Relaxed crystal structures

Ti4CuO2 (P-3m1), relaxed in r2SCAN:
{"group": "P-3m1", "cell": {"a": 2.912, "c": 11.588}, "sites": [["Cu", "1a", 0, 0, 0], ["Ti", "2d", "1/3", "2/3", 0.1774], ["O", "2c", 0, 0, 0.2927], ["Ti", "2d", "1/3", "2/3", 0.5968]]}
